Relaxed structures: Fm-3m Cu(100) on P41212 SiO2(001)

4 cells of Cu(100) on 1 of SiO2(001), with [01-1] along [100]; the film is strained by −1.9% and −1.9% in the plane and +2.4% along its normal. The learned potential PET-MAD placed the film on the substrate, for up to three pairs of terminations. DFT then relaxed up to 6 Å on each side of the interface, with the rest of the substrate held and the rest of the film rigid, and the same atoms of each slab alone.

The interface (Cu28O22Si11), relaxed in r2SCAN+rVV10:
61
Lattice="4.9536 0 0 0 4.9536 0 0 0 43.2" pbc="T T F"
O 4.165 1.311 6.549
Si 0.475 0.944 7.293
O 1.103 4.433 7.46
O 1.343 1.916 8.229
Si 1.529 3.457 8.679
O 3.064 3.668 9.116
O 0.587 3.775 9.958
Si 4 3.99 10.391
O 3.791 0.576 10.83
O 3.651 3.046 11.649
Si 3.441 1.513 12.099
O 1.908 1.302 12.549
O 4.385 1.174 13.363
Si 0.964 0.964 13.813
O 1.174 4.385 14.263
O 1.302 1.908 15.077
Si 1.513 3.441 15.527
O 3.046 3.651 15.977
O 0.569 3.779 16.791
Si 3.989 3.989 17.241
O 3.779 0.569 17.691
O 3.651 3.046 18.505
Si 3.441 1.513 18.954
O 1.902 1.27 19.377
O 4.382 1.205 20.229
Si 0.964 0.945 20.648
O 1.101 4.347 21.075
O 1.394 1.872 21.9
Si 1.508 3.42 22.333
O 3.014 3.783 22.777
O 0.52 3.686 23.594
Si 3.967 4.213 24.023
O 4.068 0.865 24.278
Cu 0.398 1.008 25.825
Cu 2.82 0.994 25.831
Cu 0.501 3.448 25.913
Cu 2.976 3.441 25.97
Cu 1.679 2.194 27.67
Cu 4.174 2.204 27.713
Cu 1.681 4.716 27.675
Cu 4.177 4.705 27.708
Cu 0.453 0.979 29.532
Cu 2.929 0.979 29.509
Cu 0.457 3.456 29.507
Cu 2.919 3.456 29.498
Cu 1.69 2.218 31.32
Cu 4.166 2.218 31.32
Cu 1.69 4.694 31.32
Cu 4.166 4.694 31.32
Cu 0.452 0.98 33.12
Cu 2.929 0.98 33.12
Cu 0.452 3.457 33.12
Cu 2.929 3.457 33.12
Cu 1.689 2.216 34.935
Cu 4.166 2.216 34.935
Cu 1.689 4.693 34.935
Cu 4.166 4.693 34.935
Cu 0.452 0.978 36.699
Cu 2.929 0.978 36.699
Cu 0.452 3.455 36.699
Cu 2.929 3.455 36.699

The strained slab of Fm-3m Cu(100) alone (Cu28), relaxed in r2SCAN+rVV10:
28
Lattice="4.9536 0 0 0 4.9536 0 0 0 24" pbc="T T F"
Cu 0.453 0.991 6.621
Cu 2.929 0.991 6.622
Cu 0.453 3.468 6.623
Cu 2.929 3.468 6.62
Cu 1.689 2.23 8.388
Cu 4.165 2.229 8.387
Cu 1.689 4.706 8.389
Cu 4.165 4.704 8.388
Cu 0.449 0.991 10.202
Cu 2.926 0.993 10.203
Cu 0.45 3.467 10.203
Cu 2.927 3.469 10.205
Cu 1.689 2.23 12.002
Cu 4.166 2.23 12.002
Cu 1.689 4.707 12.002
Cu 4.166 4.707 12.002
Cu 0.451 0.992 13.801
Cu 2.928 0.992 13.801
Cu 0.451 3.469 13.801
Cu 2.928 3.469 13.801
Cu 1.688 2.228 15.617
Cu 4.165 2.228 15.617
Cu 1.688 4.705 15.617
Cu 4.165 4.705 15.617
Cu 0.451 0.99 17.38
Cu 2.928 0.99 17.38
Cu 0.451 3.467 17.38
Cu 2.928 3.467 17.38

The interface (Cu28O22Si11), relaxed in r2SCAN+rVV10:
61
Lattice="4.9536 0 0 0 4.9536 0 0 0 44.8" pbc="T T F"
O 3.043 1.301 7.13
Si 1.907 0.943 8.055
O 1.261 4.457 8.355
O 1.221 1.936 9.127
Si 1.504 3.454 9.602
O 3.039 3.633 10.074
O 0.56 3.786 10.862
Si 3.986 3.989 11.33
O 3.769 0.571 11.773
O 3.651 3.046 12.594
Si 3.441 1.513 13.044
O 1.908 1.302 13.494
O 4.385 1.174 14.308
Si 0.964 0.964 14.758
O 1.174 4.385 15.208
O 1.302 1.908 16.022
Si 1.513 3.441 16.472
O 3.046 3.651 16.922
O 0.569 3.779 17.736
Si 3.989 3.989 18.186
O 3.779 0.569 18.635
O 3.651 3.046 19.449
Si 3.441 1.513 19.899
O 1.9 1.317 20.335
O 4.377 1.152 21.164
Si 0.964 0.951 21.596
O 1.221 4.37 22.023
O 1.294 1.892 22.865
Si 1.538 3.427 23.288
O 3.066 3.614 23.765
O 0.565 3.797 24.541
Si 4.035 3.244 25.02
O 4.144 1.641 25.312
Cu 0.471 1.497 26.836
Cu 2.887 1.513 26.843
Cu 0.556 4.008 26.917
Cu 3.033 4.02 26.965
Cu 1.741 0.309 28.675
Cu 4.233 0.299 28.719
Cu 1.742 2.744 28.681
Cu 4.236 2.755 28.715
Cu 0.513 1.526 30.536
Cu 2.989 1.526 30.515
Cu 0.517 4.003 30.513
Cu 2.98 4.003 30.505
Cu 1.75 0.287 32.326
Cu 4.227 0.287 32.326
Cu 1.75 2.764 32.326
Cu 4.227 2.764 32.326
Cu 0.512 1.527 34.125
Cu 2.989 1.527 34.125
Cu 0.512 4.003 34.125
Cu 2.989 4.003 34.125
Cu 1.75 0.286 35.941
Cu 4.226 0.286 35.941
Cu 1.75 2.763 35.941
Cu 4.226 2.763 35.941
Cu 0.512 1.525 37.704
Cu 2.989 1.525 37.704
Cu 0.512 4.001 37.704
Cu 2.989 4.001 37.704
